Relaxed structures from a DFT study of an N vacancy near the interface of Si3N4 on Si(001)

They can include metastable forms and reference structures, such as a clean host or a free molecule. Learned potentials proposed many of the starting structures, and made any amorphous part.

A periodic cell (H18N71Si163, charge +1), relaxed in r2SCAN:
252
Lattice="11.5491 0 0 0 11.5491 0 0.5542 0.4135 28.1478" pbc="T T T"
N 6.828 3.554 0
Si 6.581 8.972 0.043
N 11.374 5.03 0.094
N 6.551 10.661 0.088
H 0.115 5.973 0.325
N 4.15 0.241 0.543
N 4.048 3.913 0.501
Si 9.704 0.462 0.747
Si 9.912 4.546 1.008
Si 9.735 8.474 0.958
Si 2.474 3.46 1.164
Si 5.656 3.8 1.243
Si 2.545 11.525 1.221
Si 2.822 7.734 1.316
Si 5.641 11.431 1.386
Si 5.221 7.846 1.535
Si 9.964 2.352 2.211
Si 2.129 5.677 2.343
Si 9.767 6.399 2.376
Si 5.891 5.824 2.513
Si 9.642 10.218 2.459
Si 5.999 1.913 2.582
Si 2.168 9.645 2.564
Si 2.258 1.797 2.706
Si 5.72 9.697 2.911
Si 8.04 2.159 3.727
Si 0.184 6.064 3.698
Si 0.194 2.146 3.788
Si 7.875 6.062 3.776
Si 0.103 9.895 3.757
Si 3.969 5.783 3.887
Si 7.831 9.86 3.933
Si 4.143 1.936 4.05
Si 3.845 9.746 4.208
Si 0.179 4.114 5.103
Si 7.93 4.084 5.112
Si 0.165 7.938 5.135
Si 0.164 0.227 5.196
Si 7.896 0.271 5.224
Si 7.852 7.904 5.236
Si 4.045 3.935 5.296
Si 3.948 7.714 5.313
Si 4.004 0.129 5.489
Si 9.826 4.067 6.513
Si 9.808 7.872 6.548
Si 9.808 0.184 6.601
Si 2.06 4.039 6.557
Si 6.019 4.039 6.554
Si 2.019 7.858 6.608
Si 5.929 7.851 6.595
Si 2.012 0.209 6.687
Si 6.011 0.192 6.68
Si 9.809 2.159 7.912
Si 9.809 5.96 7.929
Si 2.037 2.162 7.982
Si 5.976 2.155 7.974
Si 2.05 5.941 7.953
Si 5.966 5.941 7.952
Si 2.062 9.776 7.974
Si 5.967 9.765 7.973
Si 9.803 9.776 7.952
Si 4.006 2.165 9.289
Si 7.907 2.16 9.312
Si 11.683 2.16 9.344
Si 11.706 5.942 9.332
Si 4.006 5.966 9.279
Si 7.884 5.959 9.306
Si 7.88 9.749 9.338
Si 4.014 9.784 9.305
Si 11.711 9.754 9.352
Si 4.011 0.197 10.592
Si 7.887 0.195 10.599
Si 11.708 0.187 10.622
Si 3.997 4.08 10.676
Si 7.879 4.078 10.709
Si 11.709 4.07 10.737
Si 7.868 7.829 10.736
Si 11.72 7.825 10.744
Si 4.01 7.855 10.695
Si 5.945 0.233 11.917
Si 2.095 0.218 11.951
Si 5.914 4.096 12.038
Si 9.793 11.685 11.965
Si 2.106 4.09 12.088
Si 9.792 4.081 12.09
Si 2.112 7.84 12.115
Si 5.914 7.839 12.096
Si 9.789 7.795 12.107
Si 2.132 2.115 13.348
Si 5.879 2.137 13.307
Si 9.793 2.07 13.271
Si 2.07 9.867 13.319
Si 5.977 9.881 13.273
Si 9.795 9.772 13.352
Si 2.132 5.938 13.594
Si 5.88 5.923 13.556
Si 9.796 5.928 13.592
Si 7.841 2.021 14.537
Si 11.715 2.044 14.596
Si 4.042 10.031 14.56
Si 7.864 9.752 14.676
Si 11.71 9.799 14.709
Si 4.017 2.203 14.776
Si 7.806 5.85 14.922
Si 11.757 5.942 14.983
Si 4.019 5.934 15.102
Si 7.845 11.722 15.941
Si 4.13 8.227 15.958
Si 11.642 11.744 16.02
Si 4.016 0.291 16.11
Si 7.834 3.743 16.086
Si 11.682 3.814 16.103
Si 7.789 7.875 16.141
Si 11.857 7.999 16.238
Si 3.973 3.814 16.554
H 9.628 9.81 17.142
Si 9.688 0.688 17.294
Si 9.76 3.156 17.289
Si 9.763 8.319 17.298
Si 2.002 0.275 17.384
Si 5.92 8.519 17.447
Si 2.381 8.708 17.388
Si 6.013 11.686 17.395
Si 6.128 3.197 17.644
Si 1.787 3.345 17.72
N 6.062 10.114 18.189
N 2.151 10.286 18.252
N 6.237 1.534 18.471
N 1.627 1.679 18.475
N 2.785 7.472 18.566
H 6.374 6.593 18.723
N 5.674 7.331 18.698
N 9.743 3.98 18.897
N 1.293 4.566 18.939
H 11.587 7.281 18.926
H 6.809 10.083 18.894
N 6.569 4.292 18.972
N 3.977 5.093 19.444
Si 4.201 6.824 19.379
Si 9.97 11.162 19.406
N 11.193 9.914 19.45
Si 1.364 7.428 19.554
Si 9.885 8.717 19.603
Si 8.155 4.045 19.692
Si 11.29 4.259 19.739
Si 1.31 10.22 19.79
Si 0.82 1.403 20.052
N 8.801 10.072 20.12
Si 6.318 1.649 20.236
Si 5.273 4.21 20.204
Si 2.423 4.976 20.237
N 10.722 0.845 20.273
H 10.099 1.623 20.459
N 1.691 8.815 20.573
N 4.919 2.603 20.706
N 7.688 2.63 20.666
N 0.465 2.947 20.65
N 1.739 6.418 20.827
H 4.077 10.066 20.826
N 1.722 11.623 20.81
N 9.343 7.75 20.972
H 6.215 8.591 21.015
N 8.349 5.042 21.105
N 4.217 7.19 21.157
N 10.923 5.073 21.26
N 5.95 0.477 21.479
H 6.548 5.632 21.547
Si 2.663 7.799 21.506
Si 8.411 9.199 21.58
N 5.75 5.014 21.665
Si 9.571 6.143 21.671
N 6.693 9.145 21.724
N 3.051 4.508 21.82
N 4.038 10.171 21.843
Si 11.138 3.474 22
Si 8.204 3.586 22.023
Si 4.683 1.59 22.127
Si 4.342 5.771 22.21
Si 2.854 11.442 22.188
Si 5.74 10.475 22.256
N 9.7 2.757 22.371
H 11.637 8.624 22.397
H 11.044 11.589 22.769
N 11.344 7.89 23.035
Si 2.097 4.062 23.105
N 2.469 8.03 23.113
N 0.706 3.151 23.223
N 9.024 9.532 23.211
N 9.296 6.404 23.412
N 7.954 3.812 23.748
N 8.195 0.935 23.84
N 5.299 1.96 23.767
Si 9.85 8.068 23.818
N 2.185 10.831 23.777
N 10.92 11.551 23.782
Si 9.063 2.411 23.919
N 4.319 5.994 23.939
Si 1.157 7.367 23.881
N 6.056 10.774 23.968
N 1.517 5.657 24.055
Si 9.247 11.085 24.153
H 4.479 7.89 24.267
Si 2.707 9.213 24.315
Si 6.538 0.854 24.393
N 3.02 3.633 24.431
Si 8.421 5.329 24.498
H 0.807 5.213 24.703
N 4.324 8.784 24.724
Si 0.849 11.526 24.723
Si 11.936 2.73 24.849
Si 3.031 5.3 24.935
N 7.098 6.314 24.925
Si 4.397 2.781 25.022
N 10.244 2.522 25.088
Si 5.577 5.629 25.053
N 1.425 8.325 25.304
Si 5.576 9.756 25.288
N 1.289 1.488 25.497
N 10.118 8.389 25.538
N 5.169 4.138 25.773
N 8.834 10.845 25.83
N 11.954 4.116 25.882
N 9.13 4.898 26.036
N 6.557 1.01 26.136
N 11.981 10.661 26.089
Si 11.693 8.994 26.239
N 3.896 1.731 26.283
Si 10.309 3.735 26.274
N 7.003 8.85 26.278
Si 8.846 9.237 26.343
Si 6.814 7.094 26.478
N 4.743 10.586 26.493
N 2.825 5.435 26.614
N 5.253 6.492 26.604
Si 2.293 1.717 26.929
Si 7.995 0.406 26.991
Si 5.024 0.641 26.971
H 4.048 10.037 26.983
Si 4.48 5.067 27.136
Si 1.406 4.582 27.189
H 10.337 3.255 27.65
Si 8.587 5.091 27.708
N 7.833 6.608 27.722
Si 12.004 11.062 27.775
N 9.025 1.356 27.854
N 2.065 3.186 27.919
H 2.997 8.332 28.031
N 11.614 9.242 27.995
N 2.029 11.888 27.977
H 7.715 2.998 28.075
H 8.432 7.33 28.107
N 8.863 9.031 28.052

A periodic cell (H18N71Si163, charge +1), relaxed in r2SCAN:
252
Lattice="11.5491 0 0 0 11.5491 0 0.5542 0.4135 28.1478" pbc="T T T"
N 11.382 5.096 0.064
Si 6.584 8.974 0.055
N 6.532 10.663 0.077
H 0.073 6.057 0.274
N 4.027 3.984 0.429
N 4.139 0.248 0.563
Si 9.67 0.513 0.787
Si 9.93 4.544 0.947
Si 9.729 8.506 0.965
Si 2.462 3.523 1.114
Si 2.524 0.022 1.227
Si 5.649 3.827 1.157
Si 2.81 7.758 1.31
Si 5.639 11.436 1.39
Si 5.212 7.845 1.527
Si 9.962 2.389 2.219
Si 2.115 5.698 2.331
Si 9.759 6.387 2.345
Si 5.987 1.945 2.538
Si 5.886 5.816 2.485
Si 9.627 10.236 2.478
Si 2.148 9.671 2.554
Si 2.252 1.858 2.678
Si 5.715 9.695 2.907
Si 8.021 2.176 3.712
Si 0.166 6.06 3.687
Si 0.191 2.154 3.785
Si 7.868 6.059 3.756
Si 0.089 9.891 3.762
Si 3.962 5.78 3.867
Si 7.818 9.857 3.942
Si 4.139 1.952 4.024
Si 3.831 9.747 4.195
Si 0.166 4.113 5.106
Si 7.912 4.086 5.108
Si 0.15 7.927 5.132
Si 0.157 0.227 5.191
Si 7.877 0.279 5.214
Si 7.837 7.891 5.23
Si 4.033 3.935 5.287
Si 3.935 7.709 5.298
Si 3.992 0.137 5.466
Si 9.808 4.054 6.513
Si 9.791 7.855 6.545
Si 9.792 0.177 6.591
Si 2.049 4.027 6.556
Si 6.002 4.029 6.554
Si 2.007 7.84 6.601
Si 5.912 7.835 6.588
Si 2.005 0.198 6.68
Si 5.993 0.184 6.671
Si 9.789 2.142 7.915
Si 9.79 5.942 7.931
Si 9.784 9.762 7.943
Si 2.023 2.145 7.982
Si 5.957 2.139 7.974
Si 2.037 5.925 7.954
Si 5.946 5.926 7.952
Si 2.051 9.758 7.967
Si 5.948 9.75 7.964
Si 3.99 2.136 9.296
Si 7.884 2.128 9.32
Si 11.667 2.133 9.345
Si 3.989 5.939 9.285
Si 7.864 5.931 9.309
Si 11.689 5.916 9.332
Si 7.86 9.722 9.332
Si 11.695 9.73 9.343
Si 3.999 9.756 9.304
Si 3.993 0.163 10.599
Si 7.86 0.155 10.608
Si 11.69 11.704 10.624
Si 3.98 4.049 10.682
Si 7.856 4.046 10.715
Si 11.691 4.042 10.739
Si 3.993 7.825 10.7
Si 7.845 7.799 10.737
Si 11.7 7.799 10.741
Si 5.92 0.181 11.939
Si 9.771 11.638 11.967
Si 2.075 11.721 11.959
Si 2.088 4.049 12.093
Si 9.772 4.041 12.093
Si 5.893 4.055 12.051
Si 2.091 7.8 12.117
Si 5.894 7.799 12.106
Si 9.768 7.756 12.106
Si 9.773 2.023 13.268
Si 5.863 2.091 13.32
Si 2.041 9.818 13.331
Si 5.939 9.825 13.306
Si 2.113 2.071 13.351
Si 9.768 9.724 13.361
Si 2.114 5.896 13.597
Si 5.86 5.882 13.571
Si 9.774 5.887 13.595
Si 7.83 1.983 14.549
Si 11.693 1.973 14.592
Si 3.996 9.953 14.6
Si 7.839 9.708 14.694
Si 11.681 9.72 14.722
Si 3.997 2.141 14.782
Si 7.789 5.814 14.937
Si 11.738 5.875 14.983
Si 3.995 5.887 15.117
Si 4.063 8.162 16.031
Si 7.825 11.684 15.954
Si 11.62 11.668 16.019
Si 7.838 3.704 16.102
Si 11.668 3.742 16.093
Si 3.984 11.778 16.122
Si 7.761 7.838 16.167
Si 11.822 7.911 16.259
Si 3.965 3.758 16.547
H 9.644 9.736 17.183
Si 9.676 0.623 17.304
Si 9.762 3.102 17.313
Si 9.745 8.241 17.327
Si 1.972 11.722 17.393
Si 5.985 11.666 17.4
Si 5.889 8.505 17.466
Si 2.288 8.58 17.475
Si 6.121 3.181 17.648
Si 1.779 3.234 17.684
N 6.038 10.102 18.212
N 2.112 10.198 18.295
N 6.195 1.518 18.477
N 1.601 1.586 18.465
H 6.309 6.584 18.739
N 2.679 7.402 18.722
N 5.648 7.358 18.756
N 9.761 3.941 18.927
N 1.327 4.424 18.923
H 6.827 10.067 18.872
N 6.589 4.284 18.971
H 11.609 7.389 19.202
N 4.03 5.117 19.422
Si 4.17 6.855 19.43
Si 9.95 11.077 19.405
N 11.184 9.839 19.527
Si 9.889 8.629 19.626
Si 8.164 4.009 19.707
Si 11.317 4.181 19.758
Si 1.288 10.161 19.838
Si 1.385 7.389 19.884
Si 0.778 1.34 20.028
N 8.777 9.991 20.105
Si 6.272 1.644 20.233
Si 5.313 4.235 20.216
Si 2.502 4.875 20.151
N 10.69 0.773 20.257
H 10.06 1.541 20.455
N 4.9 2.631 20.721
N 7.652 2.599 20.663
N 11.955 2.859 20.665
N 1.769 8.827 20.727
H 4.148 10.399 20.752
N 1.695 11.599 20.826
N 1.563 6.119 20.922
H 6.235 8.708 20.899
N 9.326 7.695 21.001
N 8.388 4.975 21.127
N 4.126 7.243 21.171
N 10.957 4.997 21.369
N 5.852 0.466 21.469
H 6.497 5.715 21.595
Si 8.403 9.164 21.593
N 5.707 5.084 21.655
Si 9.554 6.104 21.722
Si 3.157 8.538 21.672
N 6.669 9.149 21.712
N 3.999 10.146 21.74
N 2.998 4.528 21.85
Si 8.211 3.507 22.042
Si 4.638 1.638 22.147
Si 11.065 3.3 22.051
Si 4.236 5.764 22.185
Si 2.779 11.543 22.234
Si 1.351 5.045 22.326
Si 5.787 10.494 22.291
N 9.642 2.584 22.366
H 11.564 8.856 22.421
H 11.025 11.45 22.729
N 11.359 8.057 23.013
N 0.699 3.58 23.143
N 2.557 8.286 23.175
N 8.97 9.52 23.219
N 9.357 6.412 23.44
N 7.972 3.804 23.729
N 10.887 11.48 23.737
N 8.121 0.912 23.8
N 5.228 1.969 23.779
Si 9.858 8.098 23.829
N 2.18 10.965 23.822
N 1.428 5.93 23.927
N 4.262 6 23.898
Si 1.197 7.657 23.866
Si 9.055 2.366 23.99
N 6.018 10.782 23.983
Si 9.203 11.104 24.147
Si 6.501 0.881 24.408
H 4.401 7.902 24.399
N 2.88 3.596 24.541
Si 8.462 5.295 24.509
Si 2.736 9.389 24.475
H 0.705 5.458 24.562
Si 1.236 3.108 24.667
Si 0.753 11.684 24.74
Si 2.933 5.29 24.783
N 4.333 8.825 24.813
N 7.109 6.282 24.881
Si 4.326 2.814 25.049
Si 5.555 5.644 24.996
N 10.169 2.33 25.148
N 1.427 8.509 25.343
Si 5.612 9.766 25.346
N 1.308 1.609 25.45
N 10.13 8.45 25.539
N 5.148 4.165 25.724
N 12.035 4.247 25.742
N 8.809 10.874 25.833
N 9.239 4.855 25.99
N 6.543 1.036 26.143
Si 10.444 3.62 26.104
N 11.906 10.813 26.112
N 3.893 1.756 26.325
N 7.012 8.851 26.267
Si 11.659 9.134 26.253
Si 8.837 9.267 26.348
Si 6.838 7.077 26.432
N 2.798 5.541 26.49
N 5.259 6.53 26.539
N 4.739 10.62 26.508
Si 2.275 1.779 26.933
Si 7.989 0.44 26.998
Si 5.019 0.674 26.997
Si 1.4 4.69 27.116
Si 4.43 5.133 27.053
H 4.122 10.042 27.065
H 10.582 3.309 27.549
Si 8.645 5.047 27.623
N 7.887 6.58 27.641
Si 11.959 11.163 27.807
N 8.972 1.385 27.919
N 2.053 3.284 27.869
N 1.992 0.417 27.99
H 2.989 8.35 28.023
N 11.596 9.335 28.002
H 7.728 2.995 28.054
N 7.397 3.97 28.09
H 8.463 7.3 28.06
N 8.859 9.041 28.054

A periodic cell (H18N71Si163, net moment 1 μB), relaxed in r2SCAN:
252
Lattice="11.5491 0 0 0 11.5491 0 0.5542 0.4135 28.1478" pbc="T T T"
Si 6.578 8.967 0.049
N 11.366 5.026 0.09
N 6.544 10.656 0.084
H 0.123 5.958 0.342
N 4.146 0.233 0.54
N 4.044 3.905 0.499
Si 9.699 0.456 0.753
Si 9.907 4.542 1.012
Si 9.731 8.468 0.962
Si 2.47 3.456 1.167
Si 5.653 3.794 1.245
Si 2.54 11.518 1.223
Si 2.822 7.73 1.315
Si 5.635 11.426 1.388
Si 5.218 7.837 1.535
Si 9.962 2.348 2.213
Si 2.128 5.674 2.345
Si 9.766 6.396 2.377
Si 5.891 5.816 2.515
Si 9.642 10.214 2.46
Si 5.995 1.907 2.582
Si 2.164 9.638 2.564
Si 2.253 1.79 2.705
Si 5.718 9.688 2.909
Si 8.036 2.154 3.726
Si 0.183 6.057 3.7
Si 0.191 2.139 3.789
Si 7.874 6.055 3.777
Si 0.102 9.888 3.759
Si 3.967 5.778 3.888
Si 7.83 9.853 3.93
Si 4.138 1.932 4.048
Si 3.843 9.736 4.206
Si 0.18 4.107 5.106
Si 7.93 4.077 5.115
Si 0.167 7.93 5.14
Si 0.162 0.219 5.198
Si 7.895 0.265 5.223
Si 7.851 7.898 5.237
Si 4.042 3.928 5.299
Si 3.945 7.707 5.319
Si 4.002 0.121 5.485
Si 9.828 4.059 6.515
Si 9.806 0.177 6.601
Si 2.059 4.03 6.563
Si 6.018 4.034 6.557
Si 2.017 7.848 6.616
Si 5.928 7.845 6.598
Si 9.807 7.864 6.55
Si 2.012 0.198 6.687
Si 6.009 0.187 6.678
Si 9.811 2.15 7.911
Si 9.808 5.952 7.929
Si 9.799 9.771 7.949
Si 5.975 2.148 7.974
Si 2.042 2.151 7.983
Si 2.051 5.932 7.959
Si 5.965 5.934 7.954
Si 2.061 9.768 7.977
Si 5.964 9.761 7.972
Si 4.009 2.154 9.294
Si 7.909 2.154 9.31
Si 11.686 2.15 9.344
Si 11.705 5.935 9.334
Si 4.006 5.957 9.286
Si 7.884 5.953 9.308
Si 7.877 9.743 9.336
Si 4.012 9.775 9.308
Si 11.706 9.749 9.351
Si 4.013 0.187 10.598
Si 7.887 0.188 10.599
Si 11.709 0.179 10.627
Si 4 4.069 10.682
Si 7.879 4.069 10.711
Si 11.711 4.061 10.738
Si 4.008 7.846 10.701
Si 7.863 7.823 10.738
Si 11.716 7.821 10.744
Si 5.948 0.225 11.92
Si 2.097 0.21 11.957
Si 5.918 4.087 12.041
Si 9.791 11.68 11.967
Si 2.106 4.083 12.09
Si 9.793 4.073 12.089
Si 2.107 7.834 12.115
Si 5.912 7.83 12.099
Si 9.787 7.789 12.106
Si 5.878 2.128 13.31
Si 9.791 2.064 13.273
Si 2.072 9.858 13.323
Si 5.979 9.871 13.274
Si 2.131 2.11 13.352
Si 9.795 9.765 13.352
Si 2.128 5.935 13.593
Si 5.877 5.914 13.558
Si 9.795 5.922 13.589
Si 7.84 2.014 14.543
Si 11.713 2.039 14.6
Si 4.045 10.024 14.564
Si 7.865 9.744 14.678
Si 11.712 9.794 14.712
Si 4.016 2.197 14.781
Si 7.805 5.842 14.923
Si 11.753 5.938 14.987
Si 4.014 5.929 15.106
Si 7.844 11.713 15.945
Si 4.13 8.218 15.961
Si 11.642 11.738 16.024
Si 4.013 0.286 16.113
Si 7.83 3.74 16.09
Si 11.68 3.811 16.106
Si 7.788 7.868 16.143
Si 11.857 7.994 16.242
Si 3.97 3.809 16.555
H 9.62 9.806 17.164
Si 9.685 0.684 17.295
Si 9.758 3.148 17.288
Si 9.761 8.313 17.298
Si 2.002 0.27 17.386
Si 5.92 8.512 17.449
Si 2.38 8.708 17.388
Si 6.009 11.677 17.395
Si 6.122 3.19 17.64
Si 1.785 3.34 17.718
N 6.056 10.107 18.197
N 2.151 10.284 18.262
N 6.235 1.526 18.474
N 1.626 1.674 18.481
N 2.787 7.473 18.573
H 6.369 6.581 18.72
N 5.678 7.327 18.71
N 9.739 3.973 18.9
N 1.29 4.561 18.942
H 11.586 7.278 18.93
H 6.809 10.076 18.895
N 6.564 4.285 18.974
N 3.974 5.091 19.448
Si 4.2 6.822 19.382
Si 9.968 11.156 19.403
N 11.191 9.908 19.458
Si 1.363 7.427 19.555
Si 9.883 8.71 19.602
Si 8.151 4.038 19.691
Si 11.286 4.253 19.738
Si 1.307 10.215 19.794
Si 0.816 1.398 20.052
N 8.799 10.065 20.12
Si 6.314 1.642 20.234
Si 5.27 4.205 20.203
Si 2.418 4.974 20.237
N 10.719 0.838 20.276
H 10.096 1.619 20.448
N 1.687 8.811 20.58
N 4.915 2.597 20.708
N 7.684 2.623 20.668
N 0.459 2.942 20.652
N 1.736 6.415 20.83
H 4.072 10.058 20.827
N 1.717 11.619 20.816
N 9.341 7.745 20.975
H 6.217 8.592 21.006
N 8.344 5.037 21.105
N 4.214 7.185 21.163
N 10.918 5.068 21.262
N 5.946 0.472 21.48
H 6.543 5.626 21.549
Si 2.659 7.794 21.509
Si 8.409 9.194 21.578
N 5.746 5.007 21.667
Si 9.566 6.137 21.671
N 6.691 9.14 21.723
N 3.045 4.504 21.82
N 4.034 10.165 21.844
Si 11.133 3.469 22
Si 8.199 3.581 22.023
Si 4.68 1.584 22.126
Si 4.337 5.764 22.21
Si 2.85 11.437 22.189
Si 5.736 10.469 22.255
N 9.695 2.753 22.373
H 11.633 8.604 22.385
H 11.041 11.584 22.768
N 11.341 7.883 23.038
Si 2.092 4.057 23.105
N 2.466 8.024 23.117
N 0.7 3.147 23.224
N 9.021 9.526 23.21
N 9.291 6.398 23.412
N 7.948 3.806 23.749
N 8.192 0.929 23.838
N 5.295 1.954 23.767
Si 9.846 8.062 23.818
N 2.182 10.824 23.779
N 10.916 11.545 23.781
Si 9.058 2.406 23.918
N 4.314 5.987 23.939
Si 1.153 7.362 23.885
N 6.053 10.768 23.967
N 1.513 5.651 24.057
Si 9.244 11.079 24.153
H 4.476 7.884 24.264
Si 2.704 9.207 24.318
Si 6.535 0.847 24.392
N 3.016 3.627 24.43
Si 8.417 5.322 24.499
H 0.804 5.206 24.706
N 4.322 8.777 24.723
Si 0.845 11.519 24.724
Si 11.93 2.724 24.849
Si 3.027 5.293 24.936
N 7.092 6.307 24.923
Si 4.392 2.775 25.022
N 10.239 2.515 25.087
Si 5.572 5.623 25.053
N 1.421 8.32 25.307
Si 5.575 9.748 25.288
N 1.286 1.482 25.495
N 10.114 8.384 25.537
N 5.163 4.132 25.772
N 8.829 10.839 25.828
N 11.949 4.109 25.883
N 9.126 4.892 26.035
N 6.554 1.004 26.134
N 11.975 10.656 26.089
Si 11.688 8.989 26.241
N 3.892 1.723 26.281
Si 10.303 3.728 26.275
N 6.999 8.844 26.271
Si 8.84 9.231 26.343
Si 6.809 7.09 26.477
N 4.738 10.58 26.488
N 2.82 5.43 26.614
N 5.249 6.485 26.602
Si 2.29 1.711 26.93
Si 7.991 0.4 26.992
Si 5.02 0.634 26.972
H 4.052 10.028 26.988
Si 4.475 5.061 27.137
Si 1.402 4.575 27.191
H 10.328 3.245 27.65
Si 8.585 5.086 27.71
N 7.831 6.603 27.716
Si 11.999 11.057 27.778
N 9.024 1.349 27.851
N 2.063 3.179 27.915
H 2.997 8.329 28.03
N 11.609 9.236 27.995
N 2.026 11.881 27.974
H 7.709 2.994 28.073
N 7.377 3.964 28.143
H 8.424 7.326 28.11
N 8.859 9.027 28.05
